Relaxed structures from a DFT study of Zn at the Σ3 (111)[1-10] symmetric tilt grain boundary in bcc Mo

They can include metastable forms and reference structures, such as a clean host or a free molecule. Learned potentials proposed many of the starting structures, and made any amorphous part.

A periodic cell (127 Mo and 1 Zn atoms), relaxed in r2SCAN:
128
Lattice="12.6031 0 0 0 12.6031 0 0 0 12.6031" pbc="T T T"
Zn 0 0 -0.001
Mo 3.107 0.001 0
Mo 6.301 0.001 0
Mo 9.496 0 -0.001
Mo 0 3.108 0
Mo 6.301 3.15 -0.001
Mo 3.153 3.154 -0.001
Mo 9.449 3.154 0
Mo 0 6.302 0
Mo 3.149 6.302 -0.001
Mo 6.301 6.302 0
Mo 9.453 6.302 0
Mo 9.449 9.45 0
Mo 0 9.497 0
Mo 3.154 9.45 -0.001
Mo 6.302 9.454 0
Mo 1.592 1.593 1.592
Mo 4.728 1.575 1.573
Mo 7.873 1.575 1.574
Mo 11.01 1.595 1.592
Mo 1.574 4.729 1.573
Mo 4.724 4.726 1.575
Mo 7.879 4.725 1.574
Mo 11.03 4.73 1.573
Mo 1.573 7.875 1.573
Mo 4.724 7.88 1.575
Mo 7.879 7.88 1.574
Mo 11.028 7.875 1.574
Mo 1.594 11.011 1.592
Mo 4.729 11.031 1.572
Mo 7.874 11.03 1.573
Mo 11.009 11.01 1.594
Mo -0.001 0.001 3.106
Mo 6.301 0.001 3.148
Mo 3.15 3.151 3.149
Mo 6.301 3.15 3.149
Mo 0 6.302 3.148
Mo 3.149 6.303 3.148
Mo 9.454 6.302 3.149
Mo 3.15 9.454 3.149
Mo 6.301 9.454 3.148
Mo 9.453 9.455 3.15
Mo 3.154 0.001 3.154
Mo 9.448 0.001 3.153
Mo 0 3.154 3.153
Mo 9.453 3.151 3.15
Mo 6.301 6.302 3.155
Mo 0 9.451 3.153
Mo 1.573 1.575 4.728
Mo 4.723 1.575 4.723
Mo 7.879 1.575 4.724
Mo 11.029 1.575 4.728
Mo 1.574 4.725 4.723
Mo 4.726 4.728 4.727
Mo 7.875 4.728 4.726
Mo 11.028 4.725 4.723
Mo 1.575 7.88 4.723
Mo 4.726 7.877 4.727
Mo 7.876 7.877 4.726
Mo 11.029 7.879 4.723
Mo 1.573 11.03 4.729
Mo 4.723 11.029 4.723
Mo 7.879 11.03 4.724
Mo 11.029 11.03 4.729
Mo 0 0.001 6.301
Mo 3.148 0.001 6.302
Mo 6.301 0.001 6.301
Mo 9.455 0.001 6.301
Mo 0 3.15 6.301
Mo 3.149 3.15 6.301
Mo 9.454 3.15 6.301
Mo 6.301 3.157 6.301
Mo 0 6.302 6.301
Mo 3.156 6.302 6.301
Mo 6.301 6.302 6.301
Mo 9.446 6.302 6.302
Mo 6.302 9.447 6.301
Mo 0 9.455 6.301
Mo 3.149 9.454 6.301
Mo 9.454 9.454 6.301
Mo 1.573 1.575 7.873
Mo 4.724 1.574 7.878
Mo 7.879 1.575 7.879
Mo 11.029 1.574 7.874
Mo 1.574 4.725 7.879
Mo 4.726 4.727 7.876
Mo 7.876 4.727 7.875
Mo 11.028 4.724 7.879
Mo 1.574 7.879 7.879
Mo 4.727 7.877 7.876
Mo 7.876 7.876 7.876
Mo 11.028 7.879 7.879
Mo 1.573 11.03 7.874
Mo 4.724 11.029 7.879
Mo 7.879 11.029 7.879
Mo 11.029 11.029 7.875
Mo 3.154 0 9.449
Mo 9.449 0.001 9.448
Mo 0 3.154 9.449
Mo 6.301 6.302 9.447
Mo -0.001 9.45 9.45
Mo 0 0 9.497
Mo 6.301 0.001 9.455
Mo 3.149 3.15 9.453
Mo 6.301 3.15 9.454
Mo 9.453 3.15 9.454
Mo -0.001 6.302 9.454
Mo 3.148 6.302 9.453
Mo 9.453 6.302 9.454
Mo 3.149 9.453 9.452
Mo 6.301 9.454 9.454
Mo 9.453 9.454 9.454
Mo 1.593 1.594 11.008
Mo 4.729 1.575 11.029
Mo 7.874 1.573 11.03
Mo 11.009 1.593 11.011
Mo 1.574 4.729 11.028
Mo 4.724 4.725 11.028
Mo 7.879 4.725 11.027
Mo 11.029 4.729 11.029
Mo 1.573 7.874 11.029
Mo 4.724 7.879 11.028
Mo 7.879 7.879 11.028
Mo 11.029 7.875 11.03
Mo 1.593 11.009 11.01
Mo 4.729 11.03 11.028
Mo 7.875 11.029 11.029
Mo 11.011 11.011 11.01

A periodic cell (128 Mo and 1 Zn atoms), relaxed in r2SCAN:
129
Lattice="12.6031 0 0 0 12.6031 0 0 0 12.6031" pbc="T T T"
Mo 0 0 0.002
Mo 3.142 -0.001 0.003
Mo 6.175 3.032 0.004
Mo 9.57 3.032 -0.001
Mo 0.012 3.161 0.001
Mo 3.129 3.16 0.002
Zn 7.872 4.731 0
Mo 0.012 6.301 0.002
Mo 3.129 6.299 0.003
Mo 6.174 6.428 0.005
Mo 9.569 6.429 0.001
Mo -0.001 9.461 0.002
Mo 3.141 9.46 0.003
Mo 6.303 9.474 0.003
Mo 9.442 9.474 0.001
Mo 6.302 12.589 0.003
Mo 9.441 12.59 0.001
Mo 1.571 1.577 1.578
Mo 4.699 1.556 1.583
Mo 7.873 1.577 1.593
Mo 11.048 1.555 1.582
Mo 1.572 4.731 1.576
Mo 4.719 4.729 1.594
Mo 11.026 4.73 1.593
Mo 1.571 7.884 1.579
Mo 4.698 7.905 1.583
Mo 7.873 7.885 1.595
Mo 11.048 7.906 1.582
Mo 1.571 11.032 1.573
Mo 4.72 11.032 1.577
Mo 7.873 11.033 1.577
Mo 11.027 11.032 1.578
Mo 7.873 4.734 2.216
Mo -0.001 0.001 3.154
Mo 3.143 0 3.154
Mo 6.234 3.092 3.224
Mo 9.512 3.092 3.222
Mo 0.006 3.155 3.152
Mo 3.136 3.154 3.153
Mo 0.007 6.307 3.152
Mo 3.136 6.307 3.154
Mo 6.233 6.371 3.227
Mo 9.513 6.37 3.222
Mo -0.001 9.46 3.154
Mo 3.143 9.46 3.154
Mo 6.297 9.467 3.153
Mo 9.451 9.468 3.152
Mo 6.296 12.597 3.153
Mo 9.45 12.598 3.152
Mo 1.571 1.576 4.729
Mo 4.701 1.559 4.733
Mo 7.873 1.559 4.745
Mo 11.045 1.56 4.732
Mo 1.57 4.73 4.729
Mo 4.701 4.73 4.746
Mo 11.043 4.731 4.745
Mo 1.571 7.885 4.729
Mo 4.701 7.902 4.733
Mo 7.873 7.902 4.747
Mo 11.045 7.903 4.732
Mo 1.571 11.032 4.726
Mo 4.718 11.032 4.728
Mo 7.872 11.032 4.729
Mo 11.026 11.033 4.728
Mo 7.871 4.731 4.849
Mo 3.143 0 6.304
Mo 12.601 0 6.303
Mo 0.008 3.15 6.302
Mo 3.134 3.15 6.304
Mo 6.267 3.126 6.305
Mo 9.478 3.125 6.301
Mo 0.007 6.31 6.303
Mo 3.133 6.31 6.305
Mo 6.266 6.335 6.305
Mo 9.477 6.334 6.302
Mo 3.143 9.46 6.304
Mo 6.292 9.469 6.304
Mo 9.453 9.469 6.303
Mo 12.601 9.46 6.303
Mo 6.291 12.595 6.304
Mo 9.452 12.594 6.303
Mo 7.873 4.729 7.758
Mo 1.57 1.575 7.878
Mo 4.699 1.557 7.875
Mo 7.871 1.558 7.86
Mo 11.043 1.558 7.874
Mo 1.571 4.73 7.878
Mo 4.701 4.729 7.861
Mo 11.043 4.73 7.861
Mo 1.57 7.884 7.878
Mo 4.699 7.901 7.875
Mo 7.871 7.902 7.861
Mo 11.043 7.901 7.874
Mo 1.57 11.031 7.881
Mo 4.718 11.03 7.879
Mo 7.872 11.031 7.878
Mo 11.027 11.031 7.879
Mo 6.231 3.09 9.385
Mo 9.511 3.088 9.38
Mo 6.231 6.368 9.385
Mo 9.511 6.369 9.383
Mo 3.142 0 9.453
Mo 12.601 0 9.453
Mo 0.005 3.153 9.453
Mo 3.134 3.153 9.456
Mo 0.006 6.307 9.454
Mo 3.134 6.305 9.456
Mo 3.142 9.459 9.454
Mo 6.294 9.466 9.456
Mo 9.448 9.466 9.454
Mo 12.601 9.46 9.453
Mo 6.293 12.595 9.455
Mo 9.447 12.596 9.454
Mo 7.871 4.726 10.388
Mo 1.57 1.576 11.028
Mo 4.696 1.554 11.025
Mo 7.871 1.575 11.013
Mo 11.046 1.555 11.024
Mo 1.569 4.73 11.031
Mo 4.718 4.731 11.014
Mo 11.025 4.731 11.013
Mo 1.57 7.883 11.029
Mo 4.696 7.906 11.025
Mo 7.871 7.883 11.014
Mo 11.046 7.904 11.024
Mo 1.57 11.031 11.034
Mo 4.718 11.031 11.029
Mo 7.872 11.031 11.031
Mo 11.024 11.031 11.03

A periodic cell (119 Mo and 1 Zn atoms), relaxed in r2SCAN with the first 20 atoms held:
120
Lattice="8.9117 0 0 4.4559 7.7178 0 0 0 27.8113" pbc="T T T"
Mo 3.343 1.931 0.007
Mo 7.799 1.931 0.007
Mo 5.571 5.79 0.007
Mo 10.027 5.79 0.007
Mo 1.059 0.777 1.217
Mo 5.514 0.777 1.217
Mo 3.287 4.636 1.217
Mo 7.742 4.636 1.217
Mo 5.517 3.34 1.918
Mo 9.973 3.34 1.918
Mo 7.745 7.199 1.918
Mo 12.201 7.199 1.918
Mo 5.622 3.091 25.906
Mo 10.078 3.091 25.906
Mo 7.85 6.95 25.906
Mo 12.306 6.95 25.906
Mo 1.17 0.511 26.603
Mo 5.626 0.511 26.603
Mo 3.398 4.37 26.603
Mo 7.854 4.37 26.603
Mo 3.284 2.064 2.859
Mo 7.742 2.063 2.858
Mo 5.513 5.924 2.86
Mo 9.969 5.923 2.862
Mo 1.062 0.771 3.795
Mo 5.517 0.769 3.793
Mo 3.288 4.631 3.792
Mo 7.747 4.631 3.792
Mo 5.514 3.35 4.679
Mo 9.97 3.351 4.687
Mo 7.742 7.209 4.687
Mo 12.199 7.209 4.687
Mo 3.288 2.063 5.59
Mo 7.742 2.063 5.589
Mo 5.514 5.919 5.591
Mo 9.97 5.921 5.593
Mo 1.059 0.776 6.51
Mo 5.515 0.773 6.511
Mo 3.286 4.636 6.51
Mo 7.745 4.636 6.51
Mo 5.516 3.348 7.402
Mo 9.971 3.344 7.423
Mo 7.74 7.212 7.421
Mo 12.203 7.213 7.423
Mo 3.281 2.059 8.337
Mo 7.75 2.06 8.337
Mo 5.516 5.931 8.335
Mo 9.971 5.923 8.35
Mo 5.514 0.773 9.241
Mo 3.285 4.639 9.239
Mo 7.744 4.64 9.239
Mo 1.061 0.775 9.279
Mo 5.518 3.347 10.042
Mo 9.973 3.329 10.139
Mo 7.73 7.207 10.138
Mo 12.218 7.207 10.138
Mo 9.971 5.921 11.048
Mo 3.322 2.088 11.099
Mo 7.711 2.085 11.093
Mo 5.515 5.877 11.111
Mo 5.516 0.743 12.009
Mo 3.278 4.644 12.028
Mo 7.756 4.646 12.03
Mo 1.066 0.768 12.054
Zn 5.518 3.324 12.555
Mo 9.97 3.369 12.694
Mo 7.76 7.202 12.701
Mo 12.182 7.202 12.699
Mo 3.368 1.934 13.934
Mo 7.799 1.926 13.927
Mo 10.028 5.791 13.929
Mo 5.576 5.75 13.958
Mo 5.623 3.105 15.003
Mo 10.097 3.067 15.111
Mo 7.837 6.933 15.118
Mo 12.341 6.926 15.114
Mo 1.172 0.521 15.838
Mo 5.631 0.534 15.778
Mo 3.405 4.366 15.831
Mo 7.849 4.362 15.81
Mo 3.417 1.793 16.747
Mo 7.848 1.796 16.739
Mo 5.634 5.642 16.761
Mo 10.089 5.652 16.755
Mo 5.63 3.083 17.67
Mo 10.083 3.087 17.695
Mo 7.859 6.947 17.689
Mo 12.31 6.949 17.69
Mo 1.175 0.511 18.578
Mo 5.634 0.512 18.576
Mo 3.407 4.361 18.58
Mo 7.858 4.36 18.578
Mo 3.406 1.799 19.479
Mo 7.854 1.799 19.479
Mo 5.631 5.653 19.48
Mo 10.087 5.656 19.479
Mo 5.63 3.082 20.4
Mo 10.086 3.082 20.404
Mo 7.858 6.939 20.402
Mo 12.315 6.939 20.403
Mo 1.174 0.508 21.312
Mo 5.629 0.507 21.31
Mo 3.401 4.368 21.312
Mo 7.858 4.368 21.311
Mo 3.402 1.791 22.233
Mo 7.857 1.791 22.232
Mo 5.63 5.651 22.233
Mo 10.085 5.651 22.233
Mo 5.629 3.079 23.136
Mo 10.085 3.079 23.138
Mo 7.857 6.939 23.136
Mo 12.312 6.939 23.137
Mo 1.17 0.515 24.028
Mo 5.626 0.515 24.03
Mo 3.398 4.374 24.029
Mo 7.854 4.373 24.03
Mo 3.4 1.792 24.962
Mo 7.855 1.792 24.962
Mo 5.628 5.651 24.961
Mo 10.083 5.651 24.961

A periodic cell (119 Mo and 1 Zn atoms), relaxed in r2SCAN with the first 20 atoms held:
120
Lattice="8.9117 0 0 4.4559 7.7178 0 0 0 27.8113" pbc="T T T"
Mo 3.343 1.931 0.007
Mo 7.799 1.931 0.007
Mo 5.571 5.79 0.007
Mo 10.027 5.79 0.007
Mo 1.059 0.777 1.217
Mo 5.514 0.777 1.217
Mo 3.287 4.636 1.217
Mo 7.742 4.636 1.217
Mo 5.517 3.34 1.918
Mo 9.973 3.34 1.918
Mo 7.745 7.199 1.918
Mo 12.201 7.199 1.918
Mo 5.622 3.091 25.906
Mo 10.078 3.091 25.906
Mo 7.85 6.95 25.906
Mo 12.306 6.95 25.906
Mo 1.17 0.511 26.603
Mo 5.626 0.511 26.603
Mo 3.398 4.37 26.603
Mo 7.854 4.37 26.603
Mo 3.286 2.064 2.861
Mo 7.741 2.064 2.861
Mo 5.513 5.924 2.862
Mo 9.969 5.923 2.861
Mo 1.062 0.771 3.794
Mo 5.517 0.771 3.793
Mo 3.29 4.63 3.792
Mo 7.745 4.63 3.793
Mo 5.515 3.351 4.688
Mo 9.971 3.351 4.686
Mo 7.743 7.209 4.685
Mo 12.199 7.21 4.686
Mo 3.287 2.063 5.589
Mo 7.744 2.062 5.588
Mo 5.515 5.92 5.59
Mo 9.972 5.921 5.59
Mo 1.061 0.776 6.51
Mo 5.516 0.775 6.51
Mo 3.287 4.635 6.512
Mo 7.745 4.635 6.511
Mo 5.517 3.349 7.422
Mo 9.972 3.35 7.42
Mo 7.745 7.209 7.418
Mo 12.2 7.21 7.42
Mo 3.292 2.067 8.343
Mo 7.742 2.067 8.343
Mo 5.517 5.92 8.343
Mo 9.973 5.923 8.343
Mo 1.062 0.775 9.244
Mo 5.515 0.784 9.242
Mo 3.294 4.637 9.246
Mo 7.738 4.638 9.245
Mo 9.976 3.344 10.133
Mo 7.746 7.199 10.129
Mo 12.205 7.198 10.132
Mo 5.519 3.346 10.153
Mo 3.296 2.075 11.071
Mo 7.738 2.072 11.063
Mo 5.516 5.912 11.085
Mo 9.973 5.926 11.066
Mo 1.069 0.766 11.986
Mo 5.519 0.777 11.988
Mo 3.311 4.621 12.039
Mo 7.734 4.626 12.021
Mo 9.964 3.333 12.699
Mo 7.743 7.226 12.71
Mo 12.204 7.234 12.709
Mo 5.528 3.325 12.821
Mo 3.365 1.945 13.886
Mo 7.773 1.948 13.87
Mo 5.571 5.789 13.896
Mo 10.03 5.782 13.894
Mo 10.089 3.093 15.117
Mo 7.872 6.923 15.126
Mo 12.301 6.923 15.124
Zn 5.616 3.088 15.268
Mo 1.172 0.517 15.768
Mo 5.633 0.488 15.793
Mo 3.377 4.379 15.809
Mo 7.874 4.371 15.796
Mo 3.442 1.81 16.721
Mo 7.817 1.814 16.712
Mo 5.632 5.613 16.73
Mo 10.085 5.652 16.773
Mo 10.081 3.07 17.683
Mo 7.841 6.952 17.684
Mo 12.325 6.954 17.684
Mo 5.629 3.083 17.781
Mo 1.173 0.511 18.544
Mo 5.631 0.504 18.582
Mo 3.397 4.365 18.583
Mo 7.863 4.364 18.583
Mo 3.394 1.793 19.486
Mo 7.864 1.793 19.487
Mo 5.629 5.662 19.485
Mo 10.085 5.654 19.471
Mo 5.628 3.082 20.42
Mo 10.085 3.077 20.401
Mo 7.851 6.943 20.398
Mo 12.318 6.942 20.399
Mo 1.173 0.507 21.312
Mo 5.628 0.506 21.311
Mo 3.398 4.37 21.312
Mo 7.858 4.369 21.312
Mo 3.402 1.793 22.232
Mo 7.855 1.793 22.23
Mo 5.628 5.65 22.232
Mo 10.084 5.652 22.229
Mo 5.628 3.079 23.143
Mo 10.084 3.079 23.135
Mo 7.856 6.939 23.135
Mo 12.312 6.939 23.136
Mo 1.169 0.515 24.027
Mo 5.626 0.513 24.03
Mo 3.396 4.375 24.031
Mo 7.854 4.374 24.031
Mo 3.399 1.791 24.964
Mo 7.856 1.792 24.964
Mo 5.628 5.653 24.963
Mo 10.083 5.651 24.96

A periodic cell (120 Mo and 1 Zn atoms), relaxed in r2SCAN with the first 20 atoms held:
121
Lattice="8.9117 0 0 4.4559 7.7178 0 0 0 27.8113" pbc="T T T"
Mo 3.343 1.931 0.007
Mo 7.799 1.931 0.007
Mo 5.571 5.79 0.007
Mo 10.027 5.79 0.007
Mo 1.059 0.777 1.217
Mo 5.514 0.777 1.217
Mo 3.287 4.636 1.217
Mo 7.742 4.636 1.217
Mo 5.517 3.34 1.918
Mo 9.973 3.34 1.918
Mo 7.745 7.199 1.918
Mo 12.201 7.199 1.918
Mo 5.622 3.091 25.906
Mo 10.078 3.091 25.906
Mo 7.85 6.95 25.906
Mo 12.306 6.95 25.906
Mo 1.17 0.511 26.603
Mo 5.626 0.511 26.603
Mo 3.398 4.37 26.603
Mo 7.854 4.37 26.603
Mo 3.288 2.059 2.84
Mo 7.742 2.059 2.839
Mo 5.515 5.917 2.839
Mo 9.97 5.917 2.836
Mo 1.065 0.762 3.772
Mo 5.52 0.762 3.772
Mo 3.292 4.62 3.772
Mo 7.748 4.62 3.772
Mo 5.518 3.338 4.649
Mo 9.974 3.341 4.645
Mo 7.75 7.194 4.644
Mo 12.199 7.195 4.644
Mo 3.294 2.047 5.546
Mo 7.745 2.047 5.546
Mo 5.519 5.901 5.546
Mo 9.975 5.904 5.545
Mo 1.065 0.755 6.444
Mo 5.521 0.756 6.464
Mo 3.295 4.614 6.465
Mo 7.748 4.614 6.465
Mo 5.523 3.326 7.372
Mo 9.979 3.334 7.363
Mo 7.757 7.182 7.361
Mo 12.2 7.182 7.361
Mo 3.302 2.042 8.27
Mo 7.746 2.042 8.269
Mo 5.523 5.888 8.273
Mo 9.98 5.895 8.273
Mo 1.068 0.748 9.093
Mo 5.525 0.739 9.188
Mo 3.293 4.607 9.19
Mo 7.758 4.608 9.189
Mo 5.529 3.308 10.076
Mo 9.984 3.345 10.058
Mo 7.782 7.154 10.051
Mo 12.184 7.153 10.054
Mo 3.317 2.04 10.973
Mo 7.739 2.038 10.971
Mo 5.526 5.857 10.977
Mo 9.987 5.876 11.036
Mo 1.071 0.741 11.578
Mo 5.532 0.728 11.94
Mo 7.755 4.582 11.947
Mo 3.31 4.582 11.952
Mo 7.755 7.16 12.649
Mo 5.536 3.284 12.677
Mo 9.987 3.277 12.691
Mo 12.228 7.164 12.666
Zn 1.105 0.635 13.911
Mo 3.396 1.965 13.912
Mo 7.734 1.97 13.897
Mo 5.569 5.711 13.93
Mo 10.023 5.79 13.913
Mo 5.597 3.142 15.145
Mo 7.813 7.001 15.134
Mo 10.06 3.126 15.176
Mo 12.3 6.998 15.15
Mo 5.604 0.568 15.87
Mo 3.379 4.418 15.883
Mo 7.828 4.417 15.877
Mo 1.155 0.547 16.244
Mo 3.403 1.845 16.849
Mo 7.813 1.847 16.846
Mo 10.062 5.703 16.787
Mo 5.61 5.675 16.852
Mo 5.608 3.124 17.746
Mo 10.065 3.154 17.772
Mo 7.867 6.965 17.765
Mo 12.264 6.967 17.768
Mo 5.613 0.537 18.633
Mo 3.379 4.405 18.635
Mo 7.846 4.404 18.634
Mo 1.157 0.541 18.73
Mo 10.07 5.686 19.549
Mo 3.393 1.83 19.552
Mo 7.835 1.831 19.552
Mo 5.615 5.679 19.552
Mo 5.615 3.109 20.45
Mo 10.072 3.115 20.462
Mo 7.85 6.963 20.46
Mo 12.293 6.963 20.46
Mo 1.162 0.53 21.378
Mo 5.618 0.531 21.357
Mo 3.391 4.389 21.358
Mo 7.844 4.389 21.357
Mo 3.395 1.81 22.275
Mo 7.845 1.81 22.275
Mo 5.62 5.665 22.276
Mo 10.075 5.669 22.276
Mo 5.622 3.092 23.174
Mo 10.077 3.097 23.178
Mo 7.852 6.95 23.178
Mo 12.302 6.95 23.178
Mo 3.393 4.383 24.05
Mo 7.849 4.383 24.05
Mo 1.164 0.525 24.05
Mo 5.621 0.525 24.05
Mo 3.397 1.798 24.983
Mo 7.852 1.798 24.983
Mo 5.625 5.656 24.983
Mo 10.081 5.657 24.986

A periodic cell (119 Mo and 1 Zn atoms), relaxed in r2SCAN with the first 20 atoms held:
120
Lattice="8.9117 0 0 4.4559 7.7178 0 0 0 27.8113" pbc="T T T"
Mo 3.343 1.931 0.007
Mo 7.799 1.931 0.007
Mo 5.571 5.79 0.007
Mo 10.027 5.79 0.007
Mo 1.059 0.777 1.217
Mo 5.514 0.777 1.217
Mo 3.287 4.636 1.217
Mo 7.742 4.636 1.217
Mo 5.517 3.34 1.918
Mo 9.973 3.34 1.918
Mo 7.745 7.199 1.918
Mo 12.201 7.199 1.918
Mo 5.622 3.091 25.906
Mo 10.078 3.091 25.906
Mo 7.85 6.95 25.906
Mo 12.306 6.95 25.906
Mo 1.17 0.511 26.603
Mo 5.626 0.511 26.603
Mo 3.398 4.37 26.603
Mo 7.854 4.37 26.603
Mo 3.285 2.065 2.862
Mo 7.741 2.064 2.86
Mo 5.513 5.925 2.862
Mo 9.969 5.925 2.861
Mo 1.061 0.773 3.791
Mo 5.516 0.773 3.791
Mo 3.289 4.633 3.791
Mo 7.744 4.633 3.792
Mo 5.514 3.353 4.683
Mo 9.969 3.353 4.683
Mo 7.742 7.211 4.684
Mo 12.197 7.213 4.685
Mo 3.285 2.066 5.587
Mo 7.741 2.064 5.586
Mo 5.511 5.924 5.585
Mo 9.97 5.924 5.586
Mo 1.061 0.782 6.507
Mo 5.511 0.782 6.508
Mo 3.286 4.634 6.506
Mo 7.741 4.638 6.508
Mo 5.516 3.355 7.415
Mo 9.967 3.355 7.415
Mo 7.741 7.211 7.411
Mo 12.197 7.212 7.42
Mo 3.285 2.068 8.333
Mo 7.742 2.065 8.33
Mo 5.508 5.931 8.329
Mo 9.973 5.93 8.33
Mo 1.061 0.786 9.242
Mo 5.507 0.785 9.243
Mo 3.284 4.634 9.24
Mo 7.741 4.64 9.238
Mo 5.525 3.351 10.125
Mo 9.962 3.352 10.127
Mo 7.744 7.195 10.124
Mo 12.197 7.212 10.142
Mo 3.285 2.067 11.078
Mo 7.74 2.062 11.06
Mo 5.498 5.936 11.053
Mo 9.981 5.935 11.055
Mo 1.077 0.784 12.017
Mo 5.492 0.787 12.028
Mo 3.288 4.63 12.006
Mo 7.749 4.624 11.996
Mo 5.536 3.374 12.689
Mo 9.951 3.366 12.706
Mo 7.737 7.166 12.66
Mo 12.197 7.211 12.702
Zn 3.357 1.944 13.91
Mo 7.8 1.912 13.904
Mo 5.557 5.798 13.919
Mo 10.044 5.797 13.914
Mo 5.663 3.088 15.139
Mo 7.862 6.911 15.112
Mo 12.315 6.934 15.118
Mo 10.045 3.098 15.158
Mo 1.187 0.52 15.805
Mo 5.624 0.514 15.816
Mo 3.4 4.343 15.792
Mo 7.852 4.379 15.829
Mo 3.403 1.79 16.744
Mo 7.859 1.774 16.769
Mo 5.623 5.653 16.763
Mo 10.099 5.656 16.767
Mo 5.637 3.09 17.699
Mo 10.075 3.09 17.699
Mo 7.856 6.934 17.695
Mo 12.315 6.938 17.679
Mo 1.181 0.506 18.581
Mo 5.626 0.506 18.583
Mo 3.404 4.355 18.581
Mo 7.859 4.363 18.585
Mo 3.402 1.794 19.488
Mo 7.859 1.788 19.493
Mo 5.628 5.655 19.491
Mo 10.091 5.655 19.491
Mo 5.632 3.079 20.409
Mo 10.084 3.079 20.41
Mo 7.858 6.935 20.407
Mo 12.314 6.937 20.402
Mo 1.178 0.508 21.314
Mo 5.626 0.508 21.316
Mo 3.402 4.361 21.313
Mo 7.858 4.365 21.315
Mo 3.402 1.788 22.235
Mo 7.857 1.788 22.236
Mo 5.629 5.649 22.235
Mo 10.087 5.65 22.236
Mo 5.63 3.078 23.139
Mo 10.085 3.078 23.139
Mo 7.857 6.936 23.14
Mo 12.314 6.936 23.137
Mo 1.17 0.513 24.032
Mo 5.627 0.514 24.032
Mo 3.399 4.373 24.032
Mo 7.855 4.372 24.03
Mo 3.4 1.792 24.961
Mo 7.856 1.791 24.961
Mo 5.628 5.651 24.961
Mo 10.085 5.651 24.961

A periodic cell (119 Mo and 1 Zn atoms), relaxed in r2SCAN with the first 20 atoms held:
120
Lattice="8.9117 0 0 4.4559 7.7178 0 0 0 27.8113" pbc="T T T"
Mo 3.343 1.931 0.007
Mo 7.799 1.931 0.007
Mo 5.571 5.79 0.007
Mo 10.027 5.79 0.007
Mo 1.059 0.777 1.217
Mo 5.514 0.777 1.217
Mo 3.287 4.636 1.217
Mo 7.742 4.636 1.217
Mo 5.517 3.34 1.918
Mo 9.973 3.34 1.918
Mo 7.745 7.199 1.918
Mo 12.201 7.199 1.918
Mo 5.622 3.091 25.906
Mo 10.078 3.091 25.906
Mo 7.85 6.95 25.906
Mo 12.306 6.95 25.906
Mo 1.17 0.511 26.603
Mo 5.626 0.511 26.603
Mo 3.398 4.37 26.603
Mo 7.854 4.37 26.603
Mo 3.286 2.064 2.858
Mo 7.74 2.064 2.858
Mo 5.513 5.922 2.858
Mo 9.969 5.922 2.864
Mo 1.061 0.77 3.787
Mo 5.517 0.769 3.79
Mo 3.288 4.629 3.791
Mo 7.745 4.629 3.791
Mo 5.514 3.349 4.681
Mo 9.97 3.344 4.682
Mo 7.738 7.211 4.683
Mo 12.202 7.21 4.683
Mo 3.287 2.06 5.587
Mo 7.74 2.06 5.587
Mo 5.513 5.918 5.585
Mo 9.969 5.918 5.582
Mo 1.058 0.775 6.516
Mo 5.514 0.768 6.503
Mo 3.28 4.634 6.504
Mo 7.747 4.634 6.504
Mo 5.514 3.346 7.413
Mo 9.97 3.351 7.407
Mo 7.746 7.201 7.408
Mo 12.194 7.201 7.408
Mo 3.295 2.064 8.326
Mo 7.733 2.064 8.325
Mo 5.514 5.911 8.326
Mo 9.968 5.923 8.351
Mo 1.057 0.772 9.201
Mo 5.514 0.767 9.235
Mo 3.28 4.632 9.235
Mo 7.746 4.632 9.234
Mo 5.517 3.336 10.109
Mo 9.971 3.307 10.125
Mo 7.71 7.213 10.132
Mo 12.232 7.213 10.129
Mo 3.301 2.066 11.06
Mo 7.728 2.065 11.06
Mo 5.514 5.89 11.061
Mo 9.967 5.919 11.06
Mo 5.521 0.749 11.97
Mo 3.287 4.616 11.958
Mo 7.751 4.615 11.965
Zn 1.058 0.766 12.067
Mo 5.51 3.335 12.722
Mo 9.975 3.381 12.716
Mo 7.772 7.17 12.704
Mo 12.168 7.165 12.707
Mo 3.317 1.917 13.864
Mo 7.826 1.913 13.871
Mo 5.571 5.796 13.87
Mo 10.024 5.794 13.896
Mo 5.633 3.082 15.142
Mo 10.081 3.093 15.142
Mo 7.846 6.954 15.128
Mo 12.317 6.954 15.132
Mo 1.172 0.521 15.849
Mo 5.625 0.526 15.834
Mo 3.401 4.38 15.825
Mo 7.85 4.381 15.829
Mo 10.086 5.663 16.745
Mo 3.403 1.804 16.759
Mo 7.856 1.803 16.762
Mo 5.629 5.656 16.759
Mo 5.625 3.095 17.704
Mo 10.082 3.101 17.702
Mo 7.858 6.95 17.7
Mo 12.306 6.949 17.7
Mo 1.173 0.514 18.576
Mo 5.629 0.513 18.583
Mo 3.4 4.373 18.585
Mo 7.859 4.374 18.585
Mo 3.401 1.803 19.493
Mo 7.856 1.803 19.493
Mo 5.628 5.661 19.493
Mo 10.085 5.662 19.495
Mo 5.628 3.086 20.411
Mo 10.084 3.083 20.411
Mo 7.854 6.947 20.41
Mo 12.314 6.947 20.41
Mo 1.173 0.512 21.319
Mo 5.628 0.513 21.319
Mo 3.401 4.371 21.318
Mo 7.855 4.371 21.318
Mo 3.4 1.794 22.238
Mo 7.856 1.794 22.238
Mo 5.628 5.654 22.239
Mo 10.084 5.654 22.236
Mo 5.628 3.082 23.143
Mo 10.084 3.083 23.142
Mo 7.856 6.94 23.143
Mo 12.312 6.94 23.143
Mo 1.169 0.517 24.031
Mo 5.625 0.516 24.031
Mo 3.397 4.376 24.031
Mo 7.854 4.376 24.031
Mo 3.4 1.794 24.964
Mo 7.856 1.794 24.964
Mo 5.628 5.652 24.964
Mo 10.083 5.653 24.965
